Relaxed surfaces of SbSr3Br3 (Pm-3m)

Miller indices refer to the conventional cell with roughly a = 6.5 Å. A slab's termination, or an adsorbate's site, needn't be the most stable one. Unless it was free, the lattice is the bulk crystal's, which may come from another functional.

A (100) slab (6 Br, 2 Sb and 6 Sr atoms), relaxed in r2SCAN with the first 7 atoms held:
14
Lattice="6.431 0 0 0 6.431 0 0 0 25.0464" pbc="T T F"
Sr 0 0 10.915
Br 3.215 0 10.915
Br 0 3.215 10.915
Sb 0 0 14.131
Sr 3.215 0 14.131
Sr 0 3.215 14.131
Br 3.215 3.215 14.131
Sb 0 0 7.615
Br 3.215 3.215 7.602
Sr 3.215 0 7.81
Sr 0 3.215 7.81
Sr 0 0 17.264
Br 3.215 0 17.284
Br 0 3.215 17.284

A (100) slab (12 Br, 4 Sb and 12 Sr atoms), relaxed in r2SCAN:
28
Lattice="6.431 0 0 0 12.8619 0 0 0 28.2619" pbc="T T F"
Br 3.215 0.186 7.637
Br 0 9.741 7.652
Sr 0 12.59 7.699
Sr 0 9.566 10.691
Sb 0 0.045 10.823
Sr 3.215 0.002 10.808
Sb 0 6.373 10.886
Br 3.215 9.651 10.87
Br 3.215 3.216 10.991
Sr 3.215 6.45 11.103
Sr 0 3.254 11.239
Br 3.215 0.015 14.014
Br 0 9.646 13.964
Sr 0 0 14.12
Sr 0 6.431 14.142
Br 3.215 6.446 14.248
Br 0 3.215 14.298
Sr 0 9.685 17.023
Sr 3.215 0.019 17.159
Br 3.215 9.647 17.271
Br 3.215 3.22 17.392
Sb 0 6.476 17.439
Sb 0 12.804 17.376
Sr 3.215 6.433 17.454
Sr 0 3.135 17.571
Br 0 3.31 20.61
Sr 0 6.159 20.563
Br 3.215 6.617 20.625

A (310) slab (18 Br, 6 Sb and 18 Sr atoms), relaxed in r2SCAN with the first 17 atoms held:
42
Lattice="6.431 0 0 0 20.3365 0 0 0 29.6355" pbc="T T F"
Sb 0 2.034 12.784
Sr 3.215 2.034 12.784
Br 0 12.202 12.784
Sr 0 9.151 13.801
Br 3.215 9.151 13.801
Sr 0 19.32 13.801
Br 3.215 19.32 13.801
Br 0 6.101 14.818
Sb 0 16.269 14.818
Sr 3.215 16.269 14.818
Sr 0 3.05 15.835
Br 3.215 3.05 15.835
Sr 0 13.219 15.835
Br 3.215 13.219 15.835
Br 0 0 16.851
Sb 0 10.168 16.851
Sr 3.215 10.168 16.851
Br 3.215 17.185 7.644
Sr 0 17.181 8.046
Sb 0 14.136 8.587
Sr 3.215 14.234 8.851
Br 3.215 11.138 9.657
Sr 0 11.173 9.86
Sb 0 8.085 10.665
Br 0 18.136 10.817
Sr 3.215 8.136 10.871
Br 3.215 5.035 11.608
Sr 0 15.19 11.769
Br 3.215 15.157 11.803
Sr 0 5.097 11.892
Sr 0 7.107 17.82
Br 3.215 7.143 17.782
Br 3.215 17.276 17.795
Sr 0 17.369 17.76
Sr 3.215 4.2 18.819
Br 0 14.286 18.807
Sb 0 4.055 18.972
Br 3.215 11.248 19.813
Sr 0 11.338 19.76
Br 0 8.374 20.806
Sr 0 5.523 21.669
Br 3.215 5.199 21.924

A (210) slab (12 Br, 4 Sb and 12 Sr atoms), relaxed in r2SCAN with the first 14 atoms held:
28
Lattice="6.431 0 0 0 14.3801 0 0 0 28.3421" pbc="T T F"
Sb 0 2.876 12.014
Sr 3.215 2.876 12.014
Sr 0 10.066 12.014
Br 3.215 10.066 12.014
Sr 0 0 13.452
Br 3.215 0 13.452
Br 0 7.19 13.452
Sr 0 4.314 14.89
Br 3.215 4.314 14.89
Sb 0 11.504 14.89
Sr 3.215 11.504 14.89
Br 0 1.438 16.328
Sr 0 8.628 16.328
Br 3.215 8.628 16.328
Br 3.215 11.413 7.625
Sr 0 11.471 8.046
Sb 0 8.541 9.027
Sr 3.215 8.663 9.257
Br 3.215 5.685 10.406
Br 0 12.836 10.646
Sr 0 5.778 10.717
Sr 0 13.064 17.621
Sr 3.215 5.853 17.704
Br 3.215 12.944 17.681
Sb 0 5.732 17.857
Br 0 10.259 19.096
Sr 0 7.551 20.335
Br 3.215 7.245 20.646

A (110) slab (9 Br, 3 Sb and 9 Sr atoms), relaxed in r2SCAN:
21
Lattice="6.431 0 0 0 9.0948 0 0 0 29.0421" pbc="T T F"
Br 3.215 2.31 7.646
Sr 0 2.133 8.036
Sb 0 4.603 9.856
Br 0 0.088 10.123
Sr 3.215 4.425 10.08
Sr 0 6.845 12.176
Br 3.215 6.797 12.213
Sr 0 2.35 12.299
Br 3.215 2.279 12.317
Br 0 4.615 14.521
Sr 3.215 9.032 14.521
Sb 0 9.09 14.521
Sr 0 2.35 16.743
Br 3.215 2.279 16.725
Br 3.215 6.797 16.829
Sr 0 6.845 16.866
Br 0 0.088 18.919
Sr 3.215 4.425 18.963
Sb 0 4.603 19.187
Sr 0 2.133 21.007
Br 3.215 2.31 21.396
